Relaxed structures: ZnTe/MgS on Zn0.575Cd0.425Se(001)

Each layer is strained to the substrate's lattice, and an alloy is one quasirandom cell.

Bulk MgS, strained in its (001) plane (MgS), relaxed in r2SCAN+rVV10:
{"group": "Imm2", "cell": {"a": 4.134, "b": 4.134, "c": 5.334}, "sites": [["Mg", "2b", 0, 0.5, 0.1248], ["S", "2a", 0, 0, 0.8751]]}

A superlattice of the two layers (6 Mg, 6 S, 6 Te and 6 Zn atoms), relaxed in r2SCAN:
24
Lattice="4.1338 0 0 0 4.1338 0 0 0 35.1285" pbc="T T T"
Zn 0 0 0.776
Te 2.067 0 2.363
Zn 2.067 2.067 3.949
Te 0 2.067 5.538
Zn 0 0 7.129
Te 2.067 0 8.718
Zn 2.067 2.067 10.308
Te 0 2.067 11.896
Zn 0 0 13.486
Te 2.067 0 15.073
Zn 2.067 2.067 16.661
Te 0 2.067 18.244
Mg 0 0 20.024
S 2.067 0 21.366
Mg 2.067 2.067 22.7
S 0 2.067 24.027
Mg 0 0 25.359
S 2.067 0 26.689
Mg 2.067 2.067 28.021
S 0 2.067 29.351
Mg 0 0 30.684
S 2.067 0 32.014
Mg 2.067 2.067 33.346
S 0 2.067 34.674
